Relaxed structures from a DFT study of atomic H adsorbed on Mo(110) precovered with 14.3 Si per nm²

They can include metastable forms and reference structures, such as a clean host or a free molecule. Learned potentials proposed many of the starting structures, and made any amorphous part.

A slab (Mo100Si29), relaxed in rev-vdW-DF2 with the first 50 atoms held:
129
Lattice="13.6343 0 0 -4.5448 12.8545 0 0 0 22.5" pbc="T T F"
Mo 0 0 6
Mo 2.727 0 6
Mo 5.454 0 6
Mo 8.181 0 6
Mo 10.907 0 6
Mo -0.909 2.571 6
Mo 1.818 2.571 6
Mo 4.545 2.571 6
Mo 7.272 2.571 6
Mo 9.998 2.571 6
Mo -1.818 5.142 6
Mo 0.909 5.142 6
Mo 3.636 5.142 6
Mo 6.363 5.142 6
Mo 9.089 5.142 6
Mo -2.727 7.713 6
Mo 0 7.713 6
Mo 2.727 7.713 6
Mo 5.454 7.713 6
Mo 8.181 7.713 6
Mo -3.636 10.284 6
Mo -0.909 10.284 6
Mo 1.818 10.284 6
Mo 4.545 10.284 6
Mo 7.272 10.284 6
Mo 0.909 1.286 8.226
Mo 3.636 1.286 8.226
Mo 6.363 1.286 8.226
Mo 9.089 1.286 8.226
Mo 11.816 1.286 8.226
Mo 0 3.856 8.226
Mo 2.727 3.856 8.226
Mo 5.454 3.856 8.226
Mo 8.181 3.856 8.226
Mo 10.907 3.856 8.226
Mo -0.909 6.427 8.226
Mo 1.818 6.427 8.226
Mo 4.545 6.427 8.226
Mo 7.272 6.427 8.226
Mo 9.999 6.427 8.226
Mo -1.818 8.998 8.226
Mo 0.909 8.998 8.226
Mo 3.636 8.998 8.226
Mo 6.363 8.998 8.226
Mo 9.089 8.998 8.226
Mo -2.727 11.569 8.226
Mo 0 11.569 8.226
Mo 2.727 11.569 8.226
Mo 5.454 11.569 8.226
Mo 8.181 11.569 8.226
Mo 0 0.017 10.431
Mo 2.703 0.003 10.428
Mo 10.894 -0.001 10.418
Mo -0.909 2.568 10.42
Mo 4.537 2.593 10.445
Mo 7.279 2.575 10.419
Mo 9.989 2.568 10.423
Mo -1.814 5.146 10.419
Mo 0.915 5.141 10.446
Mo 2.731 7.714 10.414
Mo 1.818 10.309 10.447
Mo 4.545 10.285 10.434
Mo 7.265 10.28 10.422
Mo 3.631 12.839 10.445
Mo 0.895 12.853 10.428
Mo 1.822 2.594 10.468
Mo 3.632 5.121 10.473
Mo 6.368 5.165 10.472
Mo 9.086 5.154 10.456
Mo -2.72 7.737 10.467
Mo -0.009 7.733 10.45
Mo 5.453 7.692 10.454
Mo 8.177 7.696 10.464
Mo -0.927 10.277 10.469
Mo 9.994 10.276 10.456
Mo 3.618 1.292 12.591
Mo 6.352 1.28 12.618
Mo 11.761 1.271 12.626
Mo 5.491 3.821 12.626
Mo 8.211 3.844 12.641
Mo 10.946 3.84 12.649
Mo -0.022 3.883 12.62
Mo -0.915 6.448 12.632
Mo 1.828 6.449 12.627
Mo 10.023 6.409 12.613
Mo 0.912 8.983 12.625
Mo 3.612 9.037 12.601
Mo 6.363 8.981 12.645
Mo 5.452 11.528 12.641
Mo -0.035 11.602 12.642
Mo 8.145 11.601 12.611
Mo 0.848 1.322 12.705
Mo 9.067 1.285 12.653
Mo 4.494 6.448 12.672
Mo 9.035 9.024 12.661
Mo -2.775 11.626 12.668
Mo 2.696 11.593 12.704
Mo 7.274 6.433 12.838
Mo -1.86 9.063 12.816
Mo 2.726 3.874 12.874
Si 2.328 1.928 14.734
Si 4.905 2.232 14.673
Si 7.652 2.191 14.72
Si -0.756 2.393 14.678
Si 9.65 4.708 14.744
Si 4.482 4.813 14.745
Si 1.058 5.024 14.673
Si 0.489 7.389 14.736
Si 8.973 7.389 14.71
Si 3.051 7.525 14.705
Si 5.606 7.508 14.736
Si -0.14 9.965 14.72
Si 7.584 10.106 14.705
Si -3.538 10.214 14.736
Si 4.394 12.485 14.741
Si 1.169 12.701 14.707
Si 10.347 2.226 14.756
Si 6.983 4.55 14.805
Si -1.405 4.833 14.787
Si -2.164 7.203 14.763
Si 2.388 9.881 14.752
Si 5.059 9.896 14.751
Si -1.362 12.51 14.755
Si 6.902 12.542 14.777
Si -4.188 12.636 14.798
Si 2.701 3.877 16.025
Si 7.292 6.495 16.129
Si -1.869 9.133 16.126
Si 2.724 11.707 16.294

A slab (Mo100Si29), relaxed in rev-vdW-DF2 with the first 50 atoms held:
129
Lattice="13.6343 0 0 -4.5448 12.8545 0 0 0 22.5" pbc="T T F"
Mo 0 0 6
Mo 2.727 0 6
Mo 5.454 0 6
Mo 8.181 0 6
Mo 10.907 0 6
Mo -0.909 2.571 6
Mo 1.818 2.571 6
Mo 4.545 2.571 6
Mo 7.272 2.571 6
Mo 9.998 2.571 6
Mo -1.818 5.142 6
Mo 0.909 5.142 6
Mo 3.636 5.142 6
Mo 6.363 5.142 6
Mo 9.089 5.142 6
Mo -2.727 7.713 6
Mo 0 7.713 6
Mo 2.727 7.713 6
Mo 5.454 7.713 6
Mo 8.181 7.713 6
Mo -3.636 10.284 6
Mo -0.909 10.284 6
Mo 1.818 10.284 6
Mo 4.545 10.284 6
Mo 7.272 10.284 6
Mo 0.909 1.286 8.226
Mo 3.636 1.286 8.226
Mo 6.363 1.286 8.226
Mo 9.089 1.286 8.226
Mo 11.816 1.286 8.226
Mo 0 3.856 8.226
Mo 2.727 3.856 8.226
Mo 5.454 3.856 8.226
Mo 8.181 3.856 8.226
Mo 10.907 3.856 8.226
Mo -0.909 6.427 8.226
Mo 1.818 6.427 8.226
Mo 4.545 6.427 8.226
Mo 7.272 6.427 8.226
Mo 9.999 6.427 8.226
Mo -1.818 8.998 8.226
Mo 0.909 8.998 8.226
Mo 3.636 8.998 8.226
Mo 6.363 8.998 8.226
Mo 9.089 8.998 8.226
Mo -2.727 11.569 8.226
Mo 0 11.569 8.226
Mo 2.727 11.569 8.226
Mo 5.454 11.569 8.226
Mo 8.181 11.569 8.226
Mo -0.001 0.015 10.442
Mo 2.732 0.011 10.439
Mo 4.529 2.594 10.424
Mo 7.283 2.58 10.396
Mo 10.002 2.562 10.436
Mo 0.901 5.132 10.439
Mo 3.622 5.133 10.447
Mo 11.813 5.145 10.412
Mo -0.012 7.732 10.445
Mo 2.714 7.716 10.42
Mo 4.535 10.3 10.447
Mo 7.271 10.277 10.426
Mo 0.903 12.835 10.42
Mo 3.629 12.837 10.445
Mo 10.909 0.024 10.456
Mo 1.822 2.594 10.462
Mo 12.724 2.557 10.457
Mo 6.359 5.158 10.468
Mo 9.074 5.156 10.464
Mo -2.736 7.744 10.461
Mo 5.454 7.699 10.452
Mo 8.168 7.689 10.472
Mo -0.913 10.275 10.469
Mo 1.82 10.302 10.455
Mo 9.996 10.276 10.454
Mo 6.329 1.328 12.525
Mo 0.928 1.258 12.622
Mo 9.046 1.297 12.629
Mo 5.461 3.848 12.591
Mo 8.165 3.838 12.63
Mo -0.043 3.892 12.644
Mo 10.912 3.864 12.625
Mo 1.803 6.429 12.632
Mo 10.014 6.392 12.628
Mo -0.93 6.452 12.604
Mo 4.481 6.45 12.639
Mo 0.904 8.986 12.646
Mo 3.61 9.018 12.608
Mo 5.467 11.543 12.626
Mo -0.038 11.591 12.64
Mo 8.16 11.595 12.607
Mo 3.659 1.291 12.652
Mo 6.342 8.992 12.658
Mo 9.03 9.021 12.678
Mo -2.745 11.569 12.665
Mo 11.817 1.311 12.79
Mo 2.739 3.853 12.757
Mo -1.854 9.02 12.799
Mo 2.703 11.608 12.822
Mo 7.244 6.442 12.901
Si 5.629 0.151 14.595
Si 7.422 2.133 14.697
Si -0.097 2.252 14.716
Si 10.09 2.425 14.654
Si 4.332 4.791 14.661
Si 9.485 4.81 14.712
Si -1.474 4.859 14.713
Si 1.107 4.939 14.713
Si 0.481 7.326 14.739
Si 3.081 7.434 14.733
Si 8.987 7.389 14.74
Si 5.577 7.531 14.732
Si 4.973 9.927 14.745
Si -0.218 10.042 14.706
Si 7.598 10.047 14.73
Si -3.478 10.088 14.746
Si 4.415 12.55 14.719
Si 2.384 2.114 14.755
Si 6.784 4.446 14.783
Si -2.148 7.187 14.779
Si 2.333 9.777 14.753
Si 6.924 12.374 14.77
Si -4.053 12.485 14.751
Si -1.388 12.625 14.77
Si 7.26 6.408 16.04
Si 2.588 11.783 16.035
Si 11.77 1.456 16.12
Si 2.727 3.971 16.215
Si -1.821 9.079 16.197

A slab (Mo100Si29), relaxed in rev-vdW-DF2 with the first 50 atoms held:
129
Lattice="13.6343 0 0 -4.5448 12.8545 0 0 0 22.5" pbc="T T F"
Mo 0 0 6
Mo 2.727 0 6
Mo 5.454 0 6
Mo 8.181 0 6
Mo 10.907 0 6
Mo -0.909 2.571 6
Mo 1.818 2.571 6
Mo 4.545 2.571 6
Mo 7.272 2.571 6
Mo 9.998 2.571 6
Mo -1.818 5.142 6
Mo 0.909 5.142 6
Mo 3.636 5.142 6
Mo 6.363 5.142 6
Mo 9.089 5.142 6
Mo -2.727 7.713 6
Mo 0 7.713 6
Mo 2.727 7.713 6
Mo 5.454 7.713 6
Mo 8.181 7.713 6
Mo -3.636 10.284 6
Mo -0.909 10.284 6
Mo 1.818 10.284 6
Mo 4.545 10.284 6
Mo 7.272 10.284 6
Mo 0.909 1.286 8.226
Mo 3.636 1.286 8.226
Mo 6.363 1.286 8.226
Mo 9.089 1.286 8.226
Mo 11.816 1.286 8.226
Mo 0 3.856 8.226
Mo 2.727 3.856 8.226
Mo 5.454 3.856 8.226
Mo 8.181 3.856 8.226
Mo 10.907 3.856 8.226
Mo -0.909 6.427 8.226
Mo 1.818 6.427 8.226
Mo 4.545 6.427 8.226
Mo 7.272 6.427 8.226
Mo 9.999 6.427 8.226
Mo -1.818 8.998 8.226
Mo 0.909 8.998 8.226
Mo 3.636 8.998 8.226
Mo 6.363 8.998 8.226
Mo 9.089 8.998 8.226
Mo -2.727 11.569 8.226
Mo 0 11.569 8.226
Mo 2.727 11.569 8.226
Mo 5.454 11.569 8.226
Mo 8.181 11.569 8.226
Mo 2.727 0 10.429
Mo 5.46 0.007 10.419
Mo 8.189 0.001 10.418
Mo -0.902 2.569 10.439
Mo 1.808 2.563 10.438
Mo 4.532 2.582 10.413
Mo 7.266 2.577 10.401
Mo 9.998 2.575 10.399
Mo 6.341 5.15 10.44
Mo 9.078 5.144 10.434
Mo 11.796 5.159 10.435
Mo 8.19 7.707 10.443
Mo -3.629 10.282 10.445
Mo -0.895 10.278 10.421
Mo 1.825 10.283 10.438
Mo 6.365 12.845 10.433
Mo 0.908 5.153 10.494
Mo 3.611 5.159 10.474
Mo 0.005 7.699 10.46
Mo 2.733 7.704 10.525
Mo 5.445 7.72 10.471
Mo 10.897 7.708 10.453
Mo 4.536 10.264 10.466
Mo 7.287 10.306 10.466
Mo -4.538 12.85 10.461
Mo 3.643 1.295 12.583
Mo 6.376 1.306 12.625
Mo 9.098 1.339 12.582
Mo 11.796 1.3 12.636
Mo -0.041 3.834 12.606
Mo 5.434 3.811 12.616
Mo 8.136 3.841 12.623
Mo 10.868 3.853 12.604
Mo 0.895 9.049 12.63
Mo 6.408 8.961 12.633
Mo -2.697 11.549 12.602
Mo 2.734 11.624 12.629
Mo 0.881 1.276 12.74
Mo 2.7 3.813 12.684
Mo -0.934 6.412 12.678
Mo 4.582 6.42 12.706
Mo 7.296 6.407 12.656
Mo 9.996 6.435 12.714
Mo -1.789 8.998 12.658
Mo 9.102 9.028 12.665
Mo 0.006 11.611 12.651
Mo 5.415 11.57 12.65
Mo 8.173 11.594 12.698
Mo 1.794 6.453 12.827
Mo 3.613 9.045 12.825
Si 3.803 4.945 14.723
Si 6.35 4.986 14.723
Si 0.424 5.13 14.744
Si 0.07 7.793 14.68
Si 5.412 9.982 14.722
Si 1.918 10.288 14.669
Si 6.422 12.666 14.668
Si -1.249 12.761 14.744
Si 3.871 12.772 14.66
Si 10.806 2.459 14.79
Si 1.185 2.879 14.831
Si 8.914 5.036 14.755
Si 11.553 5.017 14.772
Si 3.354 7.35 14.823
Si 5.999 7.435 14.793
Si -2.43 7.472 14.816
Si 8.522 7.505 14.767
Si -3.051 9.877 14.766
Si 7.904 10.001 14.804
Si -0.577 10.209 14.762
Si -3.62 12.281 14.805
Si 1.33 12.714 14.763
Si 8.392 2.391 14.858
Si 3.505 2.479 14.91
Si 5.967 2.478 14.906
Si 13.009 1.397 14.995
Si 3.618 9.322 16.123
Si 1.506 6.603 16.242
Si 8.162 12.06 16.338

A slab (Mo100Si29), relaxed in rev-vdW-DF2 with the first 50 atoms held:
129
Lattice="13.6343 0 0 -4.5448 12.8545 0 0 0 22.5" pbc="T T F"
Mo 0 0 6
Mo 2.727 0 6
Mo 5.454 0 6
Mo 8.181 0 6
Mo 10.907 0 6
Mo -0.909 2.571 6
Mo 1.818 2.571 6
Mo 4.545 2.571 6
Mo 7.272 2.571 6
Mo 9.998 2.571 6
Mo -1.818 5.142 6
Mo 0.909 5.142 6
Mo 3.636 5.142 6
Mo 6.363 5.142 6
Mo 9.089 5.142 6
Mo -2.727 7.713 6
Mo 0 7.713 6
Mo 2.727 7.713 6
Mo 5.454 7.713 6
Mo 8.181 7.713 6
Mo -3.636 10.284 6
Mo -0.909 10.284 6
Mo 1.818 10.284 6
Mo 4.545 10.284 6
Mo 7.272 10.284 6
Mo 0.909 1.286 8.226
Mo 3.636 1.286 8.226
Mo 6.363 1.286 8.226
Mo 9.089 1.286 8.226
Mo 11.816 1.286 8.226
Mo 0 3.856 8.226
Mo 2.727 3.856 8.226
Mo 5.454 3.856 8.226
Mo 8.181 3.856 8.226
Mo 10.907 3.856 8.226
Mo -0.909 6.427 8.226
Mo 1.818 6.427 8.226
Mo 4.545 6.427 8.226
Mo 7.272 6.427 8.226
Mo 9.999 6.427 8.226
Mo -1.818 8.998 8.226
Mo 0.909 8.998 8.226
Mo 3.636 8.998 8.226
Mo 6.363 8.998 8.226
Mo 9.089 8.998 8.226
Mo -2.727 11.569 8.226
Mo 0 11.569 8.226
Mo 2.727 11.569 8.226
Mo 5.454 11.569 8.226
Mo 8.181 11.569 8.226
Mo 0.006 0 10.435
Mo 2.744 0.005 10.442
Mo 8.205 0.001 10.446
Mo 1.826 2.565 10.423
Mo 4.537 2.557 10.44
Mo 7.276 2.576 10.408
Mo 9.998 2.574 10.433
Mo 12.721 2.561 10.419
Mo 0.883 5.161 10.437
Mo 6.331 5.159 10.447
Mo 9.072 5.151 10.449
Mo 11.799 5.16 10.449
Mo 8.18 7.71 10.444
Mo -3.637 10.291 10.438
Mo -0.907 10.284 10.432
Mo 1.838 10.279 10.434
Mo 7.265 10.282 10.423
Mo 0.919 12.849 10.433
Mo 10.925 0.009 10.462
Mo 3.616 5.142 10.465
Mo -2.721 7.704 10.463
Mo -0.012 7.709 10.469
Mo 2.737 7.7 10.464
Mo 5.436 7.701 10.47
Mo 4.552 10.282 10.452
Mo 0.944 1.305 12.633
Mo 6.385 1.287 12.581
Mo 5.421 3.783 12.621
Mo -0.026 3.85 12.58
Mo 2.685 3.863 12.62
Mo 8.12 3.85 12.615
Mo 10.884 3.853 12.604
Mo 0.912 8.986 12.648
Mo 9.091 9.04 12.642
Mo 0.033 11.547 12.62
Mo -2.69 11.582 12.639
Mo 3.619 1.277 12.733
Mo 9.121 1.34 12.684
Mo 11.86 1.325 12.68
Mo 1.795 6.418 12.688
Mo 7.268 6.443 12.659
Mo 9.96 6.428 12.704
Mo -1.825 9.031 12.678
Mo 3.631 9.038 12.673
Mo 6.378 8.989 12.674
Mo 5.46 11.549 12.665
Mo 2.746 11.599 12.657
Mo 8.178 11.568 12.663
Mo -0.937 6.412 12.795
Mo 4.518 6.421 12.79
Si 6.157 5.129 14.598
Si 1.151 12.813 14.625
Si 0.704 4.998 14.737
Si 8.886 5.127 14.716
Si 8.47 7.684 14.702
Si 2.213 10.074 14.692
Si -3.395 10.272 14.742
Si -4.434 12.744 14.658
Si 4.042 12.664 14.666
Si 6.585 12.672 14.683
Si 0.114 2.555 14.804
Si 10.949 2.611 14.842
Si 3.821 2.931 14.836
Si 11.418 5.202 14.807
Si 5.668 7.615 14.768
Si -2.567 7.736 14.791
Si 2.904 7.659 14.792
Si -0.374 9.757 14.787
Si 5.021 10.013 14.784
Si 7.646 10.126 14.792
Si -1.241 12.035 14.815
Si 6.136 2.503 14.856
Si 8.564 2.622 14.895
Si 3.175 5.213 14.863
Si 0.393 7.419 14.859
Si 2.179 1.261 15.047
Si 12.276 1.282 16.377
Si 7.284 6.354 16.408
Si 2.565 11.794 16.383

A slab (Mo100Si29), relaxed in rev-vdW-DF2 with the first 50 atoms held:
129
Lattice="13.6343 0 0 -4.5448 12.8545 0 0 0 22.5" pbc="T T F"
Mo 0 0 6
Mo 2.727 0 6
Mo 5.454 0 6
Mo 8.181 0 6
Mo 10.907 0 6
Mo -0.909 2.571 6
Mo 1.818 2.571 6
Mo 4.545 2.571 6
Mo 7.272 2.571 6
Mo 9.998 2.571 6
Mo -1.818 5.142 6
Mo 0.909 5.142 6
Mo 3.636 5.142 6
Mo 6.363 5.142 6
Mo 9.089 5.142 6
Mo -2.727 7.713 6
Mo 0 7.713 6
Mo 2.727 7.713 6
Mo 5.454 7.713 6
Mo 8.181 7.713 6
Mo -3.636 10.284 6
Mo -0.909 10.284 6
Mo 1.818 10.284 6
Mo 4.545 10.284 6
Mo 7.272 10.284 6
Mo 0.909 1.286 8.226
Mo 3.636 1.286 8.226
Mo 6.363 1.286 8.226
Mo 9.089 1.286 8.226
Mo 11.816 1.286 8.226
Mo 0 3.856 8.226
Mo 2.727 3.856 8.226
Mo 5.454 3.856 8.226
Mo 8.181 3.856 8.226
Mo 10.907 3.856 8.226
Mo -0.909 6.427 8.226
Mo 1.818 6.427 8.226
Mo 4.545 6.427 8.226
Mo 7.272 6.427 8.226
Mo 9.999 6.427 8.226
Mo -1.818 8.998 8.226
Mo 0.909 8.998 8.226
Mo 3.636 8.998 8.226
Mo 6.363 8.998 8.226
Mo 9.089 8.998 8.226
Mo -2.727 11.569 8.226
Mo 0 11.569 8.226
Mo 2.727 11.569 8.226
Mo 5.454 11.569 8.226
Mo 8.181 11.569 8.226
Mo 2.738 0.006 10.428
Mo 5.464 -0.001 10.426
Mo -0.91 2.573 10.449
Mo 1.805 2.572 10.443
Mo 4.548 2.57 10.44
Mo 7.278 2.579 10.432
Mo 9.999 2.571 10.446
Mo 3.634 5.129 10.448
Mo 11.812 5.146 10.44
Mo 0.906 5.151 10.441
Mo 0.002 7.717 10.43
Mo 2.736 7.712 10.448
Mo 5.457 7.706 10.441
Mo -0.911 10.28 10.42
Mo 1.813 10.285 10.444
Mo 4.536 10.273 10.439
Mo 6.364 12.844 10.437
Mo 3.641 12.851 10.43
Mo -0.001 0.018 10.463
Mo 6.358 5.134 10.451
Mo 9.088 5.146 10.475
Mo 8.198 7.719 10.458
Mo 10.893 7.714 10.454
Mo -3.637 10.287 10.454
Mo 7.293 10.29 10.455
Mo 3.661 1.275 12.632
Mo 9.075 1.267 12.633
Mo 2.662 3.841 12.625
Mo 10.873 3.868 12.638
Mo -0.883 6.431 12.637
Mo 7.29 6.417 12.631
Mo 6.338 8.943 12.634
Mo -2.69 11.549 12.622
Mo 5.437 11.506 12.627
Mo 0.004 11.563 12.629
Mo 0.959 1.287 12.673
Mo 6.395 1.314 12.664
Mo 11.778 1.306 12.688
Mo -0.066 3.843 12.675
Mo 5.413 3.831 12.685
Mo 8.157 3.856 12.688
Mo 4.577 6.428 12.681
Mo 10.016 6.428 12.703
Mo 1.852 6.463 12.654
Mo -1.823 8.96 12.663
Mo 0.886 9.007 12.656
Mo 3.617 8.987 12.675
Mo 2.735 11.584 12.653
Mo 8.2 11.615 12.657
Mo 9.099 9.053 12.764
Si 7.341 10.224 14.631
Si 6.359 12.738 14.649
Si 0.888 12.852 14.613
Si 13.263 0.628 14.712
Si 9.71 2.683 14.748
Si 6.588 4.863 14.748
Si 3.591 5.061 14.695
Si 0.898 5.284 14.691
Si 11.712 5.357 14.735
Si -0.867 10.316 14.699
Si 1.704 10.403 14.727
Si -1.719 12.759 14.692
Si 9.141 5.082 14.827
Si 8.485 7.462 14.803
Si 4.986 9.594 14.813
Si -3.823 10.948 14.818
Si 7.854 1.211 14.924
Si 3.215 2.632 14.854
Si 0.869 2.854 14.874
Si 12.06 2.952 14.883
Si 6.13 7.21 14.872
Si 3.669 7.483 14.908
Si -1.089 7.718 14.889
Si 1.314 7.833 14.942
Si 4.073 11.798 14.91
Si 5.888 2.555 14.977
Si 10.437 8.702 15.074
Si 8.106 11.817 16.423
Si 4.293 1.237 16.494

A slab (Mo100Si25), relaxed in rev-vdW-DF2 with the first 50 atoms held:
125
Lattice="13.6343 0 0 -4.5448 12.8545 0 0 0 22.5" pbc="T T F"
Mo 0 0 6
Mo 2.727 0 6
Mo 5.454 0 6
Mo 8.181 0 6
Mo 10.907 0 6
Mo -0.909 2.571 6
Mo 1.818 2.571 6
Mo 4.545 2.571 6
Mo 7.272 2.571 6
Mo 9.998 2.571 6
Mo -1.818 5.142 6
Mo 0.909 5.142 6
Mo 3.636 5.142 6
Mo 6.363 5.142 6
Mo 9.089 5.142 6
Mo -2.727 7.713 6
Mo 0 7.713 6
Mo 2.727 7.713 6
Mo 5.454 7.713 6
Mo 8.181 7.713 6
Mo -3.636 10.284 6
Mo -0.909 10.284 6
Mo 1.818 10.284 6
Mo 4.545 10.284 6
Mo 7.272 10.284 6
Mo 0.909 1.286 8.226
Mo 3.636 1.286 8.226
Mo 6.363 1.286 8.226
Mo 9.089 1.286 8.226
Mo 11.816 1.286 8.226
Mo 0 3.856 8.226
Mo 2.727 3.856 8.226
Mo 5.454 3.856 8.226
Mo 8.181 3.856 8.226
Mo 10.907 3.856 8.226
Mo -0.909 6.427 8.226
Mo 1.818 6.427 8.226
Mo 4.545 6.427 8.226
Mo 7.272 6.427 8.226
Mo 9.999 6.427 8.226
Mo -1.818 8.998 8.226
Mo 0.909 8.998 8.226
Mo 3.636 8.998 8.226
Mo 6.363 8.998 8.226
Mo 9.089 8.998 8.226
Mo -2.727 11.569 8.226
Mo 0 11.569 8.226
Mo 2.727 11.569 8.226
Mo 5.454 11.569 8.226
Mo 8.181 11.569 8.226
Mo 5.457 0.005 10.435
Mo 8.193 0.004 10.434
Mo -0.906 2.574 10.437
Mo 1.816 2.554 10.441
Mo 4.548 2.571 10.424
Mo 7.268 2.582 10.43
Mo 10.001 2.57 10.426
Mo 3.624 5.144 10.436
Mo 6.342 5.152 10.448
Mo 11.793 5.152 10.44
Mo 0.001 7.712 10.444
Mo 2.719 7.706 10.449
Mo 5.453 7.714 10.434
Mo 8.187 7.709 10.445
Mo -3.62 10.283 10.443
Mo -0.884 10.278 10.449
Mo 1.824 10.286 10.437
Mo -1.808 12.846 10.443
Mo 6.366 12.845 10.442
Mo 0.003 0.003 10.452
Mo 0.904 5.147 10.461
Mo 9.071 5.152 10.453
Mo 10.893 7.715 10.452
Mo 4.537 10.265 10.45
Mo 7.284 10.291 10.452
Mo 3.64 1.282 12.637
Mo 6.385 1.286 12.628
Mo 9.118 1.318 12.626
Mo 2.696 3.823 12.608
Mo -0.007 3.874 12.646
Mo 8.139 3.851 12.624
Mo 10.88 3.858 12.617
Mo -0.92 6.414 12.625
Mo 6.358 9.006 12.631
Mo -2.691 11.541 12.632
Mo 2.771 11.595 12.631
Mo 0.895 1.268 12.691
Mo 11.833 1.318 12.682
Mo 5.395 3.832 12.662
Mo 1.813 6.429 12.725
Mo 4.513 6.438 12.653
Mo 7.244 6.444 12.667
Mo 9.985 6.428 12.731
Mo -1.805 8.963 12.671
Mo 0.947 8.998 12.663
Mo 3.632 8.991 12.69
Mo 9.073 9.023 12.668
Mo 0.048 11.583 12.675
Mo 5.463 11.568 12.663
Mo 8.209 11.582 12.674
Si -1.711 5.008 14.7
Si 6.183 5.213 14.737
Si 3.507 5.271 14.678
Si 0.122 7.718 14.694
Si 5.457 7.678 14.709
Si -0.701 10.206 14.75
Si 1.935 10.218 14.701
Si 7.198 10.354 14.718
Si -1.314 12.734 14.733
Si 6.515 12.732 14.721
Si 3.977 12.775 14.73
Si 3.791 2.757 14.831
Si 1.378 2.857 14.758
Si 0.805 5.252 14.819
Si 8.721 5.346 14.759
Si -2.326 7.37 14.838
Si 8.036 7.901 14.766
Si -3.233 9.742 14.787
Si 4.607 10.134 14.798
Si 1.432 12.695 14.792
Si 6.277 2.655 14.857
Si 8.758 2.656 14.866
Si 11.191 2.72 14.932
Si -3.717 12.143 14.905
Si 13.162 1.319 15.002

A slab (Mo100Si25), relaxed in rev-vdW-DF2 with the first 50 atoms held:
125
Lattice="13.6343 0 0 -4.5448 12.8545 0 0 0 22.5" pbc="T T F"
Mo 0 0 6
Mo 2.727 0 6
Mo 5.454 0 6
Mo 8.181 0 6
Mo 10.907 0 6
Mo -0.909 2.571 6
Mo 1.818 2.571 6
Mo 4.545 2.571 6
Mo 7.272 2.571 6
Mo 9.998 2.571 6
Mo -1.818 5.142 6
Mo 0.909 5.142 6
Mo 3.636 5.142 6
Mo 6.363 5.142 6
Mo 9.089 5.142 6
Mo -2.727 7.713 6
Mo 0 7.713 6
Mo 2.727 7.713 6
Mo 5.454 7.713 6
Mo 8.181 7.713 6
Mo -3.636 10.284 6
Mo -0.909 10.284 6
Mo 1.818 10.284 6
Mo 4.545 10.284 6
Mo 7.272 10.284 6
Mo 0.909 1.286 8.226
Mo 3.636 1.286 8.226
Mo 6.363 1.286 8.226
Mo 9.089 1.286 8.226
Mo 11.816 1.286 8.226
Mo 0 3.856 8.226
Mo 2.727 3.856 8.226
Mo 5.454 3.856 8.226
Mo 8.181 3.856 8.226
Mo 10.907 3.856 8.226
Mo -0.909 6.427 8.226
Mo 1.818 6.427 8.226
Mo 4.545 6.427 8.226
Mo 7.272 6.427 8.226
Mo 9.999 6.427 8.226
Mo -1.818 8.998 8.226
Mo 0.909 8.998 8.226
Mo 3.636 8.998 8.226
Mo 6.363 8.998 8.226
Mo 9.089 8.998 8.226
Mo -2.727 11.569 8.226
Mo 0 11.569 8.226
Mo 2.727 11.569 8.226
Mo 5.454 11.569 8.226
Mo 8.181 11.569 8.226
Mo 1.839 2.555 10.439
Mo 7.27 2.586 10.444
Mo 9.997 2.566 10.408
Mo -1.794 5.141 10.395
Mo 0.918 5.124 10.439
Mo 3.638 5.149 10.437
Mo 9.075 5.157 10.418
Mo -0.01 7.702 10.447
Mo 5.442 7.731 10.443
Mo 8.163 7.705 10.433
Mo 10.908 7.701 10.438
Mo 7.266 10.289 10.426
Mo 9.997 10.271 10.435
Mo -1.799 12.845 10.444
Mo 8.179 0.005 10.451
Mo 10.923 0.012 10.451
Mo -0.881 2.561 10.456
Mo 4.557 2.586 10.47
Mo 6.367 5.158 10.463
Mo 2.709 7.712 10.456
Mo -0.919 10.265 10.459
Mo 1.806 10.283 10.462
Mo 4.521 10.295 10.456
Mo -4.54 12.85 10.453
Mo 0.909 12.853 10.455
Mo 10.908 3.865 12.493
Mo 9.096 1.324 12.64
Mo 2.737 3.865 12.648
Mo 10.01 6.408 12.591
Mo 4.509 6.468 12.618
Mo 0.891 8.998 12.647
Mo 6.357 9.032 12.602
Mo 9.072 8.953 12.628
Mo -2.722 11.543 12.647
Mo 8.188 11.541 12.627
Mo 0.945 1.242 12.663
Mo 3.659 1.277 12.678
Mo 6.385 1.29 12.67
Mo 11.828 1.296 12.729
Mo 0.042 3.817 12.661
Mo 5.472 3.888 12.7
Mo 8.209 3.889 12.665
Mo -0.93 6.339 12.664
Mo 1.774 6.433 12.666
Mo 7.257 6.429 12.721
Mo -1.836 8.979 12.683
Mo 3.604 9.015 12.733
Mo 0.003 11.552 12.722
Mo 2.733 11.597 12.689
Mo 5.464 11.613 12.665
Si 10.026 2.997 14.648
Si 2.14 2.498 14.728
Si -1.469 4.444 14.667
Si 3.049 5.336 14.688
Si -0.185 7.783 14.693
Si 5.227 8.062 14.695
Si -3.518 10.081 14.677
Si 5.35 0.067 14.796
Si 7.995 0.166 14.781
Si 4.766 2.518 14.754
Si 7.323 2.599 14.758
Si 2.299 7.824 14.835
Si -0.953 10.202 14.811
Si 1.723 10.332 14.76
Si 4.305 10.544 14.779
Si -4.344 12.507 14.763
Si -1.797 12.798 14.766
Si 10.412 0.667 14.876
Si -0.295 2.187 14.86
Si 5.385 5.665 14.895
Si -2.299 6.668 14.944
Si 8.912 7 14.85
Si 7.658 9.009 14.879
Si 6.865 11.348 14.887
Si 7.64 5.026 14.995
